Relaxed surfaces of Y2Ni2I (P63/mmc)

Miller indices refer to the conventional cell with roughly a = 4.0 Å, c = 16.2 Å. A slab's termination, or an adsorbate's site, needn't be the most stable one. Unless it was free, the lattice is the bulk crystal's, which may come from another functional.

A (10-18) slab (12 I, 24 Ni and 24 Y atoms, net moment 4.3 μB), relaxed in r2SCAN:
60
Lattice="3.9923 0 0 0 32.3512 0 0 0 25.4402" pbc="T T F"
Y 0 24.029 7.662
I 0 19.019 7.877
Y 0 7.929 7.992
Ni 0 26.932 8.193
Ni 0 10.911 8.358
I 1.996 2.067 8.524
Ni 1.996 25.792 8.456
Ni 1.996 9.83 8.803
Y 1.996 28.519 8.84
Y 1.996 12.537 9.042
Y 1.996 20.977 9.362
Y 1.996 4.98 9.665
I 1.996 15.822 9.747
Ni 1.996 23.79 9.65
Ni 1.996 7.822 9.958
I 0 30.981 10.027
Ni 0 22.781 10.255
Ni 0 6.818 10.58
Y 0 25.665 10.562
Y 0 9.751 10.802
Y 0 1.949 11.11
Y 0 18.109 11.114
Ni 0 20.9 11.557
Ni 0 4.805 11.715
I 0 12.943 11.697
I 1.996 27.981 11.973
Ni 1.996 19.896 12.087
Ni 1.996 3.836 12.306
Y 1.996 22.676 12.437
Y 1.996 6.702 12.667
Y 1.996 31.231 12.773
Y 1.996 15.257 13.003
Ni 1.996 1.745 13.134
Ni 1.996 18.037 13.353
I 1.996 9.953 13.467
Ni 0 0.777 13.725
I 0 24.99 13.743
Ni 0 17.033 13.883
Y 0 3.633 14.33
Y 0 19.825 14.326
Y 0 28.182 14.638
Y 0 12.268 14.878
Ni 0 31.115 14.86
Ni 0 15.152 15.185
I 0 6.952 15.414
Ni 1.996 30.111 15.482
I 1.996 22.111 15.693
Y 1.996 0.602 15.775
Ni 1.996 14.143 15.79
Y 1.996 16.956 16.079
Y 1.996 25.396 16.399
Y 1.996 9.414 16.6
Ni 1.996 28.103 16.637
I 1.996 3.515 16.917
Ni 1.996 12.141 16.985
Ni 0 27.022 17.082
Ni 0 11.001 17.247
Y 0 30.004 17.449
I 0 18.914 17.563
Y 0 13.904 17.778

A (10-15) slab (10 I, 20 Ni and 20 Y atoms, net moment 1.9 μB), relaxed in r2SCAN:
50
Lattice="3.9923 0 0 1.9962 24.0915 0 0 0 27.4226" pbc="T T F"
Y 3.992 10.612 7.794
I 1.996 19.226 7.832
Ni 1.996 12.568 8.18
Ni 1.996 0.246 8.88
Y 3.992 21.365 8.961
Y 3.992 1.952 9.17
Ni 1.996 23.365 9.499
I 1.996 4.69 9.635
Ni 1.996 10.875 9.654
Y 1.996 8.056 10.116
Y 3.992 12.968 10.115
I 3.992 16.346 10.255
Ni 3.992 10.045 10.525
Ni 1.996 21.734 11.106
Y 1.996 18.812 11.184
Y 3.992 23.704 11.505
Ni 3.992 20.8 11.744
Ni 3.992 8.316 12.111
I 3.992 2.234 12.352
Y 3.992 5.525 12.425
Y 1.996 10.422 12.513
I 1.996 13.768 12.645
Ni 1.996 7.561 12.955
Ni 3.992 19.206 13.36
Y 3.992 16.375 13.537
Y 1.996 21.166 13.886
Ni 1.996 18.335 14.062
Ni 1.996 5.889 14.468
I 3.992 23.774 14.778
Y 1.996 3.028 14.91
Y 3.992 7.925 14.998
I 3.992 11.215 15.07
Ni 3.992 5.134 15.312
Ni 1.996 16.741 15.679
Y 1.996 13.838 15.917
Y 3.992 18.729 16.239
Ni 3.992 15.807 16.317
Ni 3.992 3.405 16.897
I 1.996 21.195 17.168
Y 3.992 0.482 17.307
Y 1.996 5.393 17.306
Ni 1.996 2.575 17.769
I 1.996 8.76 17.787
Ni 3.992 14.176 17.924
Y 3.992 11.498 18.253
Ni 1.996 13.204 18.543
Y 1.996 16.176 18.462
Ni 1.996 0.882 19.242
Y 3.992 2.838 19.629
I 3.992 18.315 19.59

A (10-14) slab (8 I, 16 Ni and 16 Y atoms, net moment 0.8 μB), relaxed in r2SCAN:
40
Lattice="3.9923 0 0 0 21.7443 0 0 0 24.2451" pbc="T T F"
I 0 4.859 7.526
Ni 1.996 21.254 7.838
Y 0 1.253 7.94
Ni 1.996 10.314 7.955
Y 0 12.046 8.076
I 1.996 14.891 8.306
Y 1.996 7.334 8.387
Y 1.996 18.28 8.504
Ni 0 9.381 8.62
Ni 0 20.383 8.631
I 1.996 2.575 10.315
Ni 0 7.971 10.406
Ni 0 18.814 10.359
Y 1.996 20.961 10.524
Y 1.996 9.974 10.627
Y 0 5.189 10.932
Y 0 16.004 11.001
Ni 1.996 7.158 11.209
I 0 12.664 11.213
Ni 1.996 18.113 11.289
I 0 0.284 13.033
Ni 1.996 5.791 13.036
Ni 1.996 16.58 12.956
Y 0 18.689 13.245
Y 0 7.76 13.313
Y 1.996 2.974 13.618
Y 1.996 13.731 13.721
Ni 0 4.977 13.839
I 1.996 10.373 13.93
Ni 0 15.879 13.886
Ni 0 3.567 15.625
Ni 0 14.309 15.614
Y 1.996 16.413 15.741
Y 1.996 5.615 15.859
I 1.996 19.802 15.94
Y 0 0.902 16.169
Ni 1.996 2.635 16.29
Y 0 11.696 16.305
Ni 1.996 13.439 16.408
I 0 8.09 16.719

A (10-15) slab (10 I, 20 Ni and 20 Y atoms, net moment 2.7 μB), relaxed in r2SCAN with the first 19 atoms held:
50
Lattice="3.9923 0 0 1.9962 24.0915 0 0 0 27.5702" pbc="T T F"
Y 3.992 4.635 11.652
Y 1.996 9.533 11.734
Ni 1.996 6.642 12.065
Ni 3.992 18.274 12.466
I 3.992 12.073 12.696
Y 3.992 15.44 12.856
Y 1.996 20.338 12.938
I 1.996 23.705 13.097
Ni 1.996 17.504 13.327
Ni 1.996 5.045 13.729
Y 1.996 2.154 14.06
Y 3.992 7.052 14.142
Ni 3.992 4.161 14.473
Ni 1.996 15.793 14.874
I 1.996 9.592 15.104
Y 1.996 12.959 15.264
Y 3.992 17.857 15.346
I 3.992 21.224 15.505
Ni 3.992 15.023 15.735
Ni 3.992 23.524 7.904
Y 3.992 1.161 8.195
I 3.992 4.712 8.17
Y 3.992 20.507 8.17
Ni 1.996 22.557 8.564
Ni 1.996 10.122 9.138
Y 1.996 7.062 9.308
Y 3.992 11.852 9.483
Ni 3.992 9.13 9.716
I 1.996 14.573 10.044
Ni 1.996 20.805 10.086
Y 1.996 17.949 10.469
Y 3.992 22.897 10.532
I 1.996 2.16 10.697
Ni 3.992 19.958 10.9
Ni 3.992 7.521 11.335
Ni 3.992 2.599 16.129
Y 1.996 23.773 16.408
Y 1.996 4.641 16.604
Ni 1.996 1.671 16.784
Ni 3.992 13.272 17.252
I 3.992 7.11 17.51
Y 3.992 10.574 17.576
Y 1.996 15.333 17.646
Ni 1.996 12.308 17.903
I 1.996 18.678 18.167
Ni 1.996 0.036 18.397
Y 3.992 21.442 18.697
Y 3.992 2.081 18.891
Ni 1.996 23.152 19.021
I 1.996 4.24 19.98

A (10-16) slab (10 I, 20 Ni and 20 Y atoms, net moment 3.6 μB), relaxed in r2SCAN:
50
Lattice="3.9923 0 0 0 26.6813 0 0 0 25.4469" pbc="T T F"
I 0 6.598 7.642
Y 1.996 22.861 8.125
Ni 0 12.629 8.336
Ni 1.996 25.84 8.281
Y 0 9.605 8.381
Y 0 0.821 8.745
Ni 0 24.744 8.7
Y 1.996 14.312 8.794
Ni 1.996 11.609 8.955
I 1.996 17.716 8.979
I 1.996 3.435 9.644
Ni 0 22.904 10.125
Y 0 20.047 10.222
Y 1.996 6.822 10.278
Ni 1.996 9.73 10.348
Ni 1.996 21.973 10.814
Y 1.996 24.897 10.782
Y 0 11.794 10.917
Ni 0 8.841 11.108
I 0 15.105 11.381
I 0 0.683 11.917
Y 0 4.056 12.337
Ni 0 6.956 12.371
Ni 1.996 20.306 12.366
Y 1.996 17.516 12.47
Y 0 22.206 12.977
Ni 1.996 6.084 13.076
Y 1.996 8.984 13.11
Ni 0 19.416 13.081
I 1.996 12.358 13.53
I 1.996 24.617 14.066
Ni 1.996 4.199 14.339
Y 1.996 1.246 14.53
Ni 0 17.749 14.633
Y 0 14.825 14.665
Ni 0 3.31 15.099
Y 0 6.218 15.169
Y 1.996 19.675 15.224
Ni 1.996 16.818 15.322
I 0 9.605 15.803
Ni 0 1.432 16.492
I 0 22.005 16.467
Y 1.996 12.22 16.702
Ni 1.996 14.977 16.747
Y 0 25.41 16.653
Ni 1.996 0.412 17.111
Y 1.996 3.435 17.065
Ni 0 13.882 17.166
Y 0 16.861 17.322
I 1.996 6.443 17.805

A (10-19) slab (14 I, 28 Ni and 28 Y atoms, net moment 3.5 μB), relaxed in r2SCAN with the first 31 atoms held:
70
Lattice="3.9923 0 0 1.9962 35.3528 0 0 0 28.9982" pbc="T T F"
Ni 1.996 19.103 12.127
Y 3.992 4.806 12.323
I 3.992 10.031 12.3
Y 1.996 32.425 12.55
I 1.996 27.2 12.573
Ni 3.992 18.127 12.746
Ni 1.996 35.297 13.019
Y 3.992 20.96 13.143
Y 3.992 13.227 13.37
Ni 3.992 34.244 13.494
Ni 3.992 16.06 13.768
I 1.996 6.987 13.941
Y 1.996 1.762 13.964
I 3.992 24.157 14.214
Y 3.992 29.382 14.191
Ni 1.996 15.084 14.387
Ni 3.992 32.253 14.66
Y 1.996 17.917 14.784
Y 1.996 10.184 15.011
Ni 1.996 31.2 15.136
Ni 1.996 13.017 15.409
I 3.992 3.944 15.582
Y 1.996 34.072 15.605
Y 1.996 26.338 15.832
I 1.996 21.113 15.855
Ni 3.992 12.041 16.028
Ni 1.996 29.21 16.301
Y 3.992 14.874 16.425
Y 3.992 7.14 16.652
Ni 3.992 28.157 16.777
Ni 3.992 9.974 17.05
I 1.996 1.496 7.641
I 3.992 16.538 9.002
Y 3.992 3.223 9.285
I 1.996 33.504 9.424
Ni 3.992 6.147 10.007
Y 3.992 19.385 10.172
Ni 1.996 5.036 10.335
Y 1.996 0.124 10.798
Y 1.996 7.696 10.821
I 1.996 13.246 10.829
Ni 3.992 22.341 10.789
Ni 1.996 21.228 11.174
I 3.992 30.392 11.17
Ni 1.996 3.017 11.453
Y 1.996 16.282 11.62
Y 1.996 23.919 11.579
Ni 3.992 1.936 11.858
I 1.996 0.843 17.194
Y 3.992 31.078 17.214
Y 3.992 23.272 17.434
Ni 1.996 8.967 17.689
I 3.992 17.963 17.755
Ni 3.992 26.15 17.927
Y 1.996 11.777 17.992
Y 1.996 3.998 18.26
Ni 1.996 25.098 18.436
Ni 1.996 6.888 18.729
Y 1.996 27.91 18.834
Y 1.996 20.38 18.982
I 1.996 33.101 18.958
Ni 3.992 5.85 19.297
Ni 1.996 23.073 19.518
Y 3.992 8.654 19.674
Ni 3.992 21.941 19.743
Y 3.992 1.057 19.864
Ni 3.992 3.75 20.267
Y 3.992 24.886 20.405
Ni 1.996 2.641 20.611
Y 1.996 5.587 21.21
